Relaxed structures: Ac2SH4

One point defect at a time was put into Ac2SH4: H vacancy (11-fold site); S vacancy; Ac vacancy. The perfect cell has 49 atoms. Its lattice was held, and the atoms relaxed.

Ac2SH4 (R-3m), relaxed in PBEsol:
{"group": "R-3m", "cell": {"a": 4.152, "c": 22.44}, "sites": [["Ac", "6c", 0, 0, 0.2464], ["H", "6c", 0, 0, 0.1349], ["H", "6c", 0, 0, 0.4311], ["S", "3a", 0, 0, 0]]}

A neutral H vacancy (11-fold site) in Ac2SH4 (R-3m), 49-atom cell, spin-polarized, relaxed in PBEsol:
{"group": "R3", "cell": {"a": 10.984, "c": 22.44}, "sites": [["Ac", "3a", 0, 0, 0.3895], ["Ac", "3a", 0, 0, 0.8961], ["Ac", "9b", 0.0477, 0.8094, 0.5638], ["Ac", "9b", 0.0485, 0.8063, 0.0572], ["Ac", "9b", 0.1415, 0.4288, 0.3897], ["Ac", "9b", 0.143, 0.4285, 0.8965], ["H", "3a", 0, 0, 0.2778], ["H", "3a", 0, 0, 0.5751], ["H", "3a", 0, 0, 0.7123], ["H", "9b", 0.0462, 0.8088, 0.6753], ["H", "9b", 0.0472, 0.8105, 0.9455], ["H", "9b", 0.0478, 0.8097, 0.2399], ["H", "9b", 0.0496, 0.8112, 0.3778], ["H", "9b", 0.1421, 0.428, 0.2782], ["H", "9b", 0.1429, 0.4289, 0.5722], ["H", "9b", 0.1439, 0.4287, 0.0084], ["H", "9b", 0.1457, 0.4319, 0.7088], ["S", "3a", 0, 0, 0.1416], ["S", "9b", 0.047, 0.8094, 0.81], ["S", "9b", 0.1431, 0.4296, 0.1434]]}

A neutral H vacancy (11-fold site) in Ac2SH4 (R-3m), 49-atom cell, spin-polarized, relaxed in r2SCAN:
{"group": "R3", "cell": {"a": 11.109, "c": 22.912}, "sites": [["Ac", "3a", 0, 0, 0.1034], ["Ac", "3a", 0, 0, 0.611], ["Ac", "9b", 0.0463, 0.2378, 0.2775], ["Ac", "9b", 0.0478, 0.2382, 0.7699], ["Ac", "9b", 0.1402, 0.715, 0.6101], ["Ac", "9b", 0.1428, 0.7145, 0.1028], ["H", "3a", 0, 0, 0.287], ["H", "3a", 0, 0, 0.4261], ["H", "3a", 0, 0, 0.7214], ["H", "9b", 0.0472, 0.2352, 0.9563], ["H", "9b", 0.0473, 0.2385, 0.3877], ["H", "9b", 0.0475, 0.238, 0.0948], ["H", "9b", 0.0484, 0.2379, 0.6594], ["H", "9b", 0.1424, 0.7131, 0.9926], ["H", "9b", 0.143, 0.7144, 0.4272], ["H", "9b", 0.1436, 0.7139, 0.7206], ["H", "9b", 0.1443, 0.7159, 0.2877], ["S", "3a", 0, 0, 0.8582], ["S", "9b", 0.0471, 0.2374, 0.5235], ["S", "9b", 0.1428, 0.7139, 0.8569]]}

A neutral S vacancy in Ac2SH4 (R-3m), 49-atom cell, relaxed in PBEsol:
{"group": "R-3", "cell": {"a": 10.984, "c": 22.44}, "sites": [["Ac", "6c", 0, 0, 0.2459], ["Ac", "18f", 0.047, 0.8092, 0.42], ["Ac", "18f", 0.0479, 0.8079, 0.9133], ["H", "6c", 0, 0, 0.1308], ["H", "6c", 0, 0, 0.4315], ["H", "18f", 0.0473, 0.8101, 0.0942], ["H", "18f", 0.0478, 0.8092, 0.8019], ["H", "18f", 0.0481, 0.8098, 0.2361], ["H", "18f", 0.0485, 0.8096, 0.5318], ["S", "18f", 0.0471, 0.8103, 0.6669]]}

A neutral S vacancy in Ac2SH4 (R-3m), 49-atom cell, relaxed in r2SCAN:
{"group": "R-3", "cell": {"a": 11.109, "c": 22.912}, "sites": [["Ac", "6c", 0, 0, 0.2456], ["Ac", "18f", 0.047, 0.2379, 0.4204], ["Ac", "18f", 0.0478, 0.2397, 0.9129], ["H", "6c", 0, 0, 0.1319], ["H", "6c", 0, 0, 0.4306], ["H", "18f", 0.0473, 0.2371, 0.0938], ["H", "18f", 0.0477, 0.2382, 0.8028], ["H", "18f", 0.0482, 0.2382, 0.2366], ["H", "18f", 0.0487, 0.239, 0.5308], ["S", "18f", 0.0471, 0.2369, 0.6668]]}

A neutral Ac vacancy in Ac2SH4 (R-3m), 49-atom cell, spin-polarized, relaxed in PBEsol:
{"group": "R3", "cell": {"a": 10.984, "c": 22.44}, "sites": [["Ac", "3a", 0, 0, 0.388], ["Ac", "9b", 0.0423, 0.8041, 0.5607], ["Ac", "9b", 0.049, 0.8105, 0.0527], ["Ac", "9b", 0.1465, 0.4306, 0.3877], ["Ac", "9b", 0.1485, 0.4269, 0.894], ["H", "3a", 0, 0, 0.016], ["H", "3a", 0, 0, 0.2758], ["H", "3a", 0, 0, 0.5708], ["H", "3a", 0, 0, 0.7118], ["H", "9b", 0.0458, 0.812, 0.6724], ["H", "9b", 0.0476, 0.8104, 0.3758], ["H", "9b", 0.0522, 0.7796, 0.9464], ["H", "9b", 0.0545, 0.818, 0.2338], ["H", "9b", 0.1355, 0.4161, 0.6375], ["H", "9b", 0.1423, 0.426, 0.6776], ["H", "9b", 0.1424, 0.4296, 0.0069], ["H", "9b", 0.1442, 0.4281, 0.275], ["S", "3a", 0, 0, 0.1429], ["S", "9b", 0.0493, 0.8008, 0.8045], ["S", "9b", 0.1374, 0.4262, 0.1412]]}
